Relaxed point defects in MgTi5N6 (C2/m)

Each is one defect in a periodic cell, named by the atoms that it adds and removes. Nearby atoms may have rearranged, and its site needn't be the most stable one. Unless it was free, the lattice is the bulk crystal's, which may come from another functional.

One Mg vacancy (Mg7N48Ti40), relaxed in r2SCAN:
95
Lattice="10.3795 0 -0.0052 -3.4838 0 9.7859 -3.4478 -8.9748 -4.8903" pbc="T T T"
N 2.605 -7.47 -3.646
N -2.562 -7.442 -3.624
Ti 6.089 -7.541 -2.507
Ti 0.846 -7.498 -2.444
Ti 3.461 -5.964 -2.447
Ti -1.718 -5.945 -2.433
Ti 6.059 -4.513 -2.45
N -0.865 -7.466 -1.244
N 4.319 -7.472 -1.246
N 1.727 -5.99 -1.242
N 6.918 -5.996 -1.246
N -0.852 -4.476 -1.215
N 4.333 -4.487 -1.219
N 1.726 -2.97 -1.243
N 6.915 -2.982 -1.248
Ti -2.589 -7.481 -0.024
Ti 2.589 -7.481 0.024
Ti 0 -5.955 0
Ti 5.19 -5.98 -0.003
Mg 2.593 -4.474 -0.002
Mg 7.787 -4.474 -0.003
Ti 5.19 -2.998 -0.003
Ti 0 -2.93 0
Ti 2.532 -1.453 -0.005
Ti 7.848 -1.453 0
Mg 5.19 0 -0.003
N -4.319 -7.472 1.246
N 0.865 -7.466 1.244
N -1.727 -5.99 1.242
N 3.462 -5.996 1.241
N 0.852 -4.476 1.215
N 6.046 -4.487 1.214
N -1.726 -2.97 1.243
N 3.464 -2.982 1.243
N 6.053 -1.505 1.244
N 3.441 0 1.214
N 8.601 0 1.243
N 0.886 -1.532 1.267
Ti -0.846 -7.498 2.444
Ti -3.461 -5.964 2.447
Ti 1.718 -5.945 2.433
Ti -0.872 -4.462 2.446
Ti 4.32 -4.513 2.445
Ti 6.909 -3.011 2.443
Ti 4.294 -1.477 2.446
Ti -0.842 -1.434 2.388
Ti 1.69 0 2.386
Ti 4.29 -7.541 2.502
Ti 1.729 -3.03 2.458
Ti 6.889 0 2.467
N -2.605 -7.47 3.646
N 2.562 -7.442 3.624
N -0.016 -5.993 3.647
N 5.173 -6.005 3.647
N -0.014 -2.979 3.649
N 5.175 -2.985 3.649
N 2.583 -1.509 3.647
N 7.767 -1.503 3.644
N -2.599 -4.488 3.676
N 2.596 -4.499 3.676
N 0.001 0 3.663
N 5.181 0 3.676
Ti -4.4 -7.522 4.891
Ti 0.916 -7.522 4.895
Ti -1.742 -5.976 4.893
Ti 3.448 -6.045 4.89
Mg -4.339 -4.501 4.894
Mg 0.855 -4.501 4.892
Ti -1.742 -2.995 4.893
Ti 3.448 -3.02 4.89
Ti 0.859 -1.494 4.866
Ti 6.036 -1.494 4.914
Mg -1.742 0 4.893
Mg 3.448 0 4.89
N -3.467 -5.993 6.139
N 1.722 -6.005 6.134
N -0.885 -4.488 6.11
N 4.3 -4.499 6.105
N -3.47 -2.979 6.137
N 1.721 -2.985 6.132
N -0.871 -1.503 6.137
N 4.313 -1.509 6.134
N 1.715 0 6.105
N 6.895 0 6.118
Ti -2.612 -4.462 7.34
Ti -0.013 -3.011 7.337
Ti 5.166 -3.03 7.323
Ti 2.602 -1.477 7.335
Ti 0.007 0 7.314
Ti -2.641 -1.434 7.397
Ti 5.206 0 7.395
N 0.842 -1.505 8.536
N 6.01 -1.532 8.514
N -1.705 0 8.537
N 3.455 0 8.567

One N vacancy (Mg8N47Ti40), relaxed in r2SCAN:
95
Lattice="10.3795 0 -0.0052 -3.4838 0 9.7859 -3.4478 -8.9748 -4.8903" pbc="T T T"
N 0.003 -8.972 -3.675
N 5.199 -8.97 -3.67
N -2.584 -7.466 -3.638
N 2.615 -7.468 -3.649
Ti 6.049 -7.534 -2.471
Ti -1.612 -5.95 -2.507
Ti -1.733 -8.955 -2.435
Ti 3.467 -8.96 -2.437
Ti 0.889 -7.513 -2.446
Ti 3.496 -5.946 -2.442
N -3.448 -8.964 -1.213
N -0.876 -7.463 -1.236
N 4.33 -7.465 -1.24
N 1.732 -5.992 -1.246
N -0.865 -4.494 -1.218
N 4.341 -4.489 -1.213
N 1.728 -2.978 -1.241
N 6.913 -2.987 -1.247
Mg -5.183 -8.966 -0.001
Ti 2.595 -7.491 -0.006
Ti -0.01 -5.974 0.008
Mg 2.584 -4.477 -0.005
Mg 7.778 -4.497 -0.012
Ti -0.009 -3.006 -0.014
Ti 5.194 -3.011 -0.013
Ti 2.595 -1.484 -0.009
Ti 7.787 -1.49 0.001
Mg 0.003 -0.002 0
Mg 5.191 -0.002 -0.002
Ti -2.549 -7.549 0.069
Ti 5.106 -5.974 0.074
N -4.32 -7.464 1.238
N 0.864 -7.472 1.248
N -1.733 -5.996 1.237
N 3.451 -5.988 1.241
N 0.857 -4.49 1.217
N 6.046 -4.492 1.207
N -1.733 -2.986 1.242
N 3.46 -2.98 1.242
N 0.868 -1.504 1.246
N 6.051 -1.503 1.243
Ti -3.478 -8.962 2.448
Ti 4.329 -7.516 2.449
Ti -3.456 -5.951 2.44
Ti 1.752 -5.957 2.435
Ti -0.875 -4.488 2.441
Ti 4.32 -4.482 2.449
Ti 1.711 -3.02 2.445
Ti 6.903 -3.025 2.433
Ti 4.314 -1.464 2.441
Ti -0.86 -7.507 2.456
Ti -0.873 -1.467 2.452
N -2.605 -7.471 3.647
N -0.014 -5.995 3.646
N 5.177 -5.992 3.646
N -0.015 -2.987 3.646
N 5.179 -2.978 3.646
N 2.582 -1.502 3.639
N 7.772 -1.504 3.646
N 2.58 -7.47 3.653
N -2.599 -4.488 3.677
N 2.589 -4.486 3.676
N 5.185 -0.005 3.674
Ti -4.341 -7.49 4.898
Ti 0.855 -7.483 4.898
Ti -1.757 -5.976 4.915
Ti 3.445 -5.974 4.917
Mg 0.844 -4.496 4.878
Mg 6.042 -4.476 4.875
Ti -1.74 -2.999 4.88
Ti 3.451 -3.003 4.878
Ti 0.848 -1.502 4.882
Ti 6.044 -1.486 4.887
Mg 3.458 -0.004 4.888
N -3.466 -5.985 6.124
N 1.723 -5.984 6.142
N -0.883 -4.485 6.108
N 4.306 -4.495 6.12
N -3.471 -2.982 6.136
N 1.712 -2.984 6.125
N -0.885 -1.502 6.136
N 4.314 -1.504 6.134
N 1.712 -0.004 6.11
N 6.898 0 6.106
Ti -2.608 -4.479 7.343
Ti 2.536 -4.4 7.282
Ti -0.035 -3.023 7.338
Ti 5.158 -3.031 7.337
Ti -2.618 -1.468 7.335
Ti 2.566 -1.453 7.331
Ti 5.168 -0.006 7.345
N 0.835 -1.505 8.543
N 6.03 -1.504 8.536
N -1.748 -0.006 8.572
N 3.445 0.001 8.571
